Relaxed surfaces of Pt11Ni13 (P-3m1)

Miller indices refer to the conventional cell with roughly a = 5.3 Å, c = 12.8 Å. A slab's termination, or an adsorbate's site, needn't be the most stable one. Unless it was free, the lattice is the bulk crystal's, which may come from another functional.

A (0001) slab (13 Ni and 11 Pt atoms, net moment 13.3 μB), relaxed in RPBE with the first 8 atoms held:
24
Lattice="5.4135 0 0 -2.7067 4.6882 0 0 0 24.993" pbc="T T F"
Pt 0 0 11.409
Pt 2.707 0 11.409
Pt -1.353 2.344 11.409
Pt 1.353 2.344 11.409
Ni 1.383 0.798 13.579
Ni 4.031 0.798 13.579
Ni 0 3.125 13.561
Ni 2.707 3.092 13.579
Pt 1.353 0.781 7.16
Pt 4.06 0.781 7.16
Ni 0 3.125 7.209
Pt 2.707 3.126 7.16
Ni 0 1.592 9.245
Ni -1.328 3.892 9.245
Ni 1.328 3.892 9.245
Ni 2.707 1.563 9.256
Pt 0 1.568 15.668
Ni 2.707 1.563 15.668
Pt -1.349 3.904 15.668
Pt 1.349 3.904 15.668
Ni 2.707 0.059 17.801
Ni 1.405 2.314 17.801
Ni 4.009 2.314 17.801
Pt 0 0 17.953

A (0001) slab with H added as an adsorbate (1 H, 13 Ni and 11 Pt atoms, net moment 13.9 μB), relaxed in RPBE with the first 16 atoms held:
25
Lattice="5.4135 0 0 -2.7067 4.6882 0 0 0 24.993" pbc="T T F"
Pt 1.353 0.781 5.91
Pt 4.06 0.781 5.91
Pt 2.707 3.126 5.91
Ni 0 3.125 5.959
Ni 0 1.592 7.995
Ni 2.707 1.563 8.006
Ni -1.328 3.892 7.995
Ni 1.328 3.892 7.995
Pt 0 0 10.159
Pt 2.707 0 10.159
Pt -1.353 2.344 10.159
Pt 1.353 2.344 10.159
Ni 1.383 0.798 12.329
Ni 4.031 0.798 12.329
Ni 0 3.125 12.311
Ni 2.707 3.092 12.329
Pt 0 1.565 14.428
Ni 2.707 1.561 14.414
Pt -1.349 3.903 14.425
Pt 1.35 3.904 14.426
Ni 2.707 0.045 16.545
Ni 1.394 2.318 16.545
Ni 4.02 2.319 16.545
Pt 2.708 4.683 16.767
H 2.718 4.661 18.338

A (0001) slab with H added as an adsorbate (1 H, 13 Ni and 11 Pt atoms, net moment 13.8 μB), relaxed in RPBE with the first 16 atoms held:
25
Lattice="5.4135 0 0 -2.7067 4.6882 0 0 0 24.993" pbc="T T F"
Pt 1.353 0.781 5.91
Pt 4.06 0.781 5.91
Pt 2.707 3.126 5.91
Ni 0 3.125 5.959
Ni 0 1.592 7.995
Ni 2.707 1.563 8.006
Ni -1.328 3.892 7.995
Ni 1.328 3.892 7.995
Pt 0 0 10.159
Pt 2.707 0 10.159
Pt -1.353 2.344 10.159
Pt 1.353 2.344 10.159
Ni 1.383 0.798 12.329
Ni 4.031 0.798 12.329
Ni 0 3.125 12.311
Ni 2.707 3.092 12.329
Pt -0.002 1.568 14.408
Ni 2.705 1.564 14.411
Pt -1.348 3.904 14.449
Pt 1.348 3.906 14.408
Ni 1.395 2.32 16.533
Ni 2.693 0.057 16.571
Ni 4.004 2.328 16.571
Pt -2.693 4.68 16.725
H 4.073 0.774 17.526

A (0001) slab with H added as an adsorbate (1 H, 13 Ni and 11 Pt atoms, net moment 13.8 μB), relaxed in RPBE with the first 16 atoms held:
25
Lattice="5.4135 0 0 -2.7067 4.6882 0 0 0 24.993" pbc="T T F"
Pt 1.353 0.781 5.91
Pt 4.06 0.781 5.91
Pt 2.707 3.126 5.91
Ni 0 3.125 5.959
Ni 0 1.592 7.995
Ni 2.707 1.563 8.006
Ni -1.328 3.892 7.995
Ni 1.328 3.892 7.995
Pt 0 0 10.159
Pt 2.707 0 10.159
Pt -1.353 2.344 10.159
Pt 1.353 2.344 10.159
Ni 1.383 0.798 12.329
Ni 4.031 0.798 12.329
Ni 0 3.125 12.311
Ni 2.707 3.092 12.329
Pt 0 1.569 14.401
Ni 2.707 1.568 14.424
Pt -1.35 3.904 14.424
Pt 1.35 3.904 14.424
Ni 2.707 0.075 16.537
Ni 1.383 2.365 16.58
Ni 4.03 2.365 16.58
Pt 0 0.031 16.734
H 0 1.554 17.547

A (0001) slab with OH added as an adsorbate (1 H, 13 Ni, 1 O and 11 Pt atoms, net moment 14.3 μB), relaxed in RPBE with the first 16 atoms held:
26
Lattice="5.4135 0 0 -2.7067 4.6882 0 0 0 24.993" pbc="T T F"
Pt 1.353 0.781 5.91
Pt 4.06 0.781 5.91
Pt 2.707 3.126 5.91
Ni 0 3.125 5.959
Ni 0 1.592 7.995
Ni 2.707 1.563 8.006
Ni -1.328 3.892 7.995
Ni 1.328 3.892 7.995
Pt 0 0 10.159
Pt 2.707 0 10.159
Pt -1.353 2.344 10.159
Pt 1.353 2.344 10.159
Ni 1.383 0.798 12.329
Ni 4.031 0.798 12.329
Ni 0 3.125 12.311
Ni 2.707 3.092 12.329
Pt 0 1.573 14.407
Pt -1.344 3.902 14.407
Pt 1.344 3.902 14.407
Ni 2.707 1.563 14.482
Pt 0 0 16.646
Ni 2.707 0.128 16.622
Ni 1.465 2.28 16.621
Ni 3.949 2.28 16.621
O 0.001 3.124 17.719
H 0 3.125 18.689
